Relaxed structures from a DFT study of interstitial O in amorphous In-Ga-Zn oxide (In:Ga:Zn = 1:3:2)

They can include metastable forms and reference structures, such as a clean host or a free molecule. Learned potentials proposed many of the starting structures, and made any amorphous part.

A periodic cell (Ga36In12O97Zn24), relaxed in r2SCAN:
169
Lattice="12.8947 0 0 0 12.8947 0 0 0 12.8947" pbc="T T T"
O 11.661 0.19 0.164
O 6.662 10.098 0.161
O 9.397 10.716 0.15
Ga 10.571 4.467 0.328
O 9.628 2.865 0.364
O 6.256 6.915 0.423
O 11.224 8.37 0.353
O 3.223 7.44 0.494
O 6.346 12.745 0.567
Zn 3.513 3.217 0.696
O 6.986 2.948 0.816
Ga 0.703 4.898 0.837
O 12.198 3.701 0.932
In 5.068 8.533 0.895
O 4.159 10.406 1.138
O 0.938 9.72 1.216
Zn 2.34 11.187 1.175
Ga 7.697 11.451 1.282
In 6.695 5.047 1.395
Ga 6.166 1.398 1.48
Ga 10.123 9.584 1.503
O 8.973 0.013 1.596
O 0.33 6.564 1.55
O 2.221 4.335 1.662
O 10.273 5.675 1.687
Ga 11.492 7.046 1.74
Zn 1.836 7.914 1.697
Ga 10.763 12.541 1.699
O 0.892 1.522 1.944
O 4.474 1.993 2.039
Zn 8.863 1.953 2.09
O 11.302 10.858 2.153
O 8.467 9.723 2.297
O 5.036 4.665 2.694
In 12.154 2.537 2.83
Zn 4.72 11.426 2.828
O 2.942 12.216 2.806
Zn 2.495 1.181 2.931
O 4.69 7.821 2.88
O 11.119 8.343 2.961
O 6.616 11.485 2.997
O 7.166 1.478 3.064
O 7.815 5.597 3.057
O 11.218 0.608 3.203
In 12.788 9.866 3.225
O 10.015 3.139 3.305
Ga 9.506 4.961 3.368
Ga 1.873 4.307 3.452
O 1.514 8.574 3.541
Ga 4.669 3.057 3.585
Ga 4.404 6.162 3.564
O 0.065 4.319 3.7
Ga 7.757 10.161 3.905
O 2.834 2.865 4.041
O 2.607 5.904 3.972
O 0.681 11.609 4.129
Ga 7.354 0.24 4.405
Zn 4.298 8.893 4.407
Ga 12.382 0.061 4.533
O 10.687 5.866 4.466
O 8.575 11.711 4.586
O 0.05 1.76 4.749
O 6.385 9.082 4.71
O 4.063 10.748 4.692
Ga 1.742 7.325 4.844
Ga 2.425 11.64 4.844
Zn 7.1 5.749 4.88
O 5.484 2.581 5.097
In 10.864 7.85 5.061
O 5.216 5.947 5.208
O 11.743 9.731 5.19
Zn 9.561 2.73 5.323
Ga 12.194 4.945 5.288
O 9.036 9.128 5.289
O 8.381 4.327 5.383
O 2.707 0.448 5.504
O 0.221 6.677 5.627
O 6.066 12.648 5.732
O 8.183 1.41 5.769
O 3.26 7.911 5.75
In 10.038 10.978 5.794
Zn 6.999 3.169 6.138
O 11.692 12.244 6.125
In 1.413 2.151 6.214
O 6.43 9.464 6.153
In 4.447 1.237 6.336
O 10.82 3.946 6.285
Zn 5.178 11.018 6.308
O 7.813 6.633 6.464
Zn 12.876 10.532 6.531
O 1.843 10.654 6.472
O 0.437 4.109 6.601
Ga 7.918 8.396 6.605
Ga 4.259 6.629 6.66
Zn 9.471 5.515 6.801
O 10.7 7.184 7.032
O 3.154 2.691 7.08
O 2.991 5.552 7.435
Zn 1.052 5.772 7.397
In 7.377 0.207 7.457
O 9.279 11.816 7.573
O 0.031 1.639 7.749
Ga 11.803 3.157 7.694
Zn 11.225 0.217 7.819
O 6.652 3.86 7.897
O 5.417 7.013 8.011
Ga 2.636 10.115 8.041
O 4.258 10.959 7.975
O 5.502 1.148 8.058
O 10.36 1.914 8.118
O 12.333 9.63 8.207
Ga 3.15 3.983 8.338
Ga 11.844 7.808 8.331
O 8.482 8.906 8.272
Zn 6.869 5.707 8.38
O 2.966 8.448 8.682
O 6.822 11.359 8.657
O 0.393 6.807 8.813
Ga 8.507 10.691 8.827
O 8.821 5.927 8.903
O 7.74 1.365 9.112
Ga 6.235 2.506 9.107
O 11.699 4.321 9.105
O 1.767 3.635 9.487
Ga 4.551 7.711 9.507
Ga 9.06 7.663 9.524
Ga 5.3 10.73 9.496
O 11.991 12.354 9.457
Zn 0.347 1.053 9.593
Ga 9.381 1.806 9.645
O 4.411 3.425 9.614
Ga 12.786 10.709 9.649
O 1.745 10.77 9.613
O 2.199 0.656 9.865
O 10.834 7.785 9.875
Zn 10.069 4.895 9.96
Zn 1.709 7.651 9.972
O 5.518 9.072 10.227
O 6.138 5.941 10.396
Zn 2.889 2.327 10.519
O 3.376 6.635 10.499
O 9.173 10.531 10.45
In 0.172 4.198 10.644
O 9.285 3.316 10.69
Ga 2.619 12.033 10.751
Ga 5.261 4.416 10.946
O 4.425 11.653 10.875
O 9.783 0.692 11.028
O 6.505 3.035 10.96
O 12.668 2.151 11.246
O 8.313 7.854 11.193
O 12.181 10.497 11.386
Zn 11.707 7.17 11.457
O 0.566 8.003 11.516
In 10.519 11.761 11.498
O 11.231 5.293 11.681
Ga 7.199 6.563 11.771
Zn 8.1 9.675 11.844
Zn 10.901 1.813 12.126
Ga 8.008 3.281 12.079
O 1.378 5.211 12.051
Ga 3.075 6.058 12.202
O 2.648 2.089 12.37
O 1.828 12.082 12.428
O 4.35 4.687 12.511
O 8.059 5.105 12.574
Ga 12.861 9.336 12.607
Zn 5.218 11.404 12.601
In 0.881 1.056 12.821

A periodic cell (Ga36In12O97Zn24), relaxed in HSE06:
169
Lattice="12.8947 0 0 0 12.8947 0 0 0 12.8947" pbc="T T T"
O 11.658 0.179 0.167
O 6.66 10.09 0.171
O 9.395 10.716 0.157
O 9.649 2.877 0.348
Ga 10.603 4.462 0.321
O 6.256 6.911 0.441
O 11.22 8.389 0.356
O 3.227 7.437 0.493
O 6.359 12.748 0.56
Zn 3.513 3.217 0.691
O 7.028 2.944 0.836
Ga 0.712 4.902 0.832
O 12.211 3.709 0.95
In 5.063 8.522 0.911
O 4.158 10.393 1.137
O 0.922 9.722 1.212
Zn 2.34 11.181 1.177
Ga 7.693 11.455 1.284
In 6.729 5.05 1.412
Ga 6.185 1.396 1.478
O 0.324 6.564 1.534
Ga 10.125 9.596 1.513
O 8.981 0.014 1.593
O 2.218 4.332 1.66
O 10.29 5.688 1.659
Ga 11.498 7.066 1.724
Zn 1.822 7.917 1.678
Ga 10.767 12.544 1.705
O 0.885 1.522 1.933
O 4.503 2.003 2.022
Zn 8.863 1.963 2.08
O 11.303 10.863 2.167
O 8.475 9.724 2.304
O 5.07 4.667 2.697
In 12.171 2.536 2.838
Zn 4.71 11.412 2.833
O 2.937 12.219 2.813
Zn 2.479 1.179 2.938
O 4.696 7.813 2.887
O 11.118 8.344 2.958
O 6.611 11.473 2.978
O 7.173 1.464 3.066
O 7.852 5.574 3.065
O 11.233 0.619 3.198
In 12.782 9.86 3.231
O 10.022 3.155 3.3
Ga 9.559 4.981 3.323
Ga 1.883 4.297 3.448
O 1.488 8.554 3.533
Ga 4.688 3.053 3.57
Ga 4.415 6.153 3.564
O 0.08 4.3 3.717
Ga 7.749 10.18 3.895
O 2.858 2.862 4.016
O 2.62 5.89 3.958
O 0.681 11.593 4.135
Ga 7.362 0.262 4.43
Zn 4.306 8.88 4.422
Ga 12.388 0.052 4.525
O 10.702 5.877 4.455
O 8.567 11.72 4.582
O 0.098 1.733 4.732
O 6.39 9.112 4.722
O 4.05 10.738 4.693
Ga 1.748 7.307 4.826
Zn 7.125 5.75 4.886
Ga 2.423 11.642 4.855
O 5.481 2.575 5.092
In 10.829 7.862 5.05
O 5.228 5.939 5.203
O 11.725 9.728 5.184
Zn 9.54 2.764 5.321
Ga 12.204 4.947 5.296
O 9.034 9.145 5.295
O 2.713 0.441 5.525
O 8.357 4.326 5.459
O 0.252 6.649 5.632
O 3.264 7.877 5.737
O 6.066 12.652 5.736
O 8.179 1.414 5.787
In 10.025 10.99 5.786
O 6.43 9.466 6.136
O 11.674 12.245 6.106
In 1.403 2.137 6.235
Zn 6.974 3.165 6.174
In 4.445 1.247 6.331
O 10.83 3.959 6.282
Zn 5.174 11.023 6.306
O 7.817 6.663 6.457
Zn 12.862 10.522 6.525
O 1.83 10.663 6.479
O 0.435 4.093 6.612
Ga 7.919 8.417 6.611
Ga 4.263 6.602 6.654
Zn 9.456 5.527 6.812
O 10.708 7.194 7.012
O 3.144 2.682 7.077
O 3.002 5.53 7.441
Zn 1.065 5.772 7.391
In 7.368 0.207 7.462
O 9.258 11.804 7.561
O 0.021 1.642 7.748
Ga 11.801 3.166 7.693
Zn 11.233 0.231 7.804
O 6.628 3.858 7.932
O 5.507 1.16 8.04
O 5.399 7.002 8.014
Ga 2.624 10.14 8.046
O 4.249 10.968 7.974
O 10.361 1.921 8.122
O 12.336 9.629 8.211
Ga 3.153 3.964 8.344
Ga 11.837 7.812 8.322
O 8.477 8.913 8.28
Zn 6.856 5.702 8.413
O 2.945 8.467 8.664
O 6.816 11.37 8.662
O 0.383 6.812 8.798
Ga 8.496 10.696 8.829
O 8.822 5.929 8.905
O 7.737 1.356 9.113
Ga 6.232 2.493 9.124
O 11.71 4.303 9.123
O 12.003 12.355 9.427
O 1.774 3.628 9.497
Ga 4.52 7.74 9.478
Ga 9.05 7.663 9.525
Ga 5.29 10.748 9.492
Zn 0.35 1.042 9.589
Ga 9.375 1.804 9.64
O 4.409 3.409 9.625
Ga 12.778 10.716 9.646
O 1.736 10.775 9.621
O 2.197 0.647 9.875
O 10.823 7.781 9.862
Zn 10.074 4.883 9.96
Zn 1.694 7.656 9.96
O 5.498 9.085 10.197
O 6.143 5.916 10.413
Zn 2.892 2.313 10.528
O 3.368 6.673 10.499
O 9.15 10.551 10.456
In 0.184 4.177 10.648
O 9.265 3.313 10.68
Ga 2.615 12.029 10.76
O 4.419 11.652 10.881
O 9.81 0.685 11.006
O 6.498 3.015 10.981
Ga 5.264 4.398 10.951
O 8.292 7.849 11.187
O 12.68 2.146 11.259
Zn 11.713 7.17 11.437
O 12.166 10.514 11.38
O 0.552 8.029 11.509
In 10.498 11.754 11.512
O 11.245 5.291 11.679
Ga 7.184 6.562 11.781
Zn 8.099 9.668 11.853
O 1.373 5.217 12.043
Zn 10.906 1.794 12.126
Ga 8.012 3.289 12.081
Ga 3.074 6.067 12.188
O 2.642 2.082 12.377
O 1.827 12.088 12.435
O 4.328 4.687 12.489
O 8.041 5.106 12.581
Ga 12.844 9.353 12.601
Zn 5.226 11.399 12.606
In 0.886 1.053 12.823
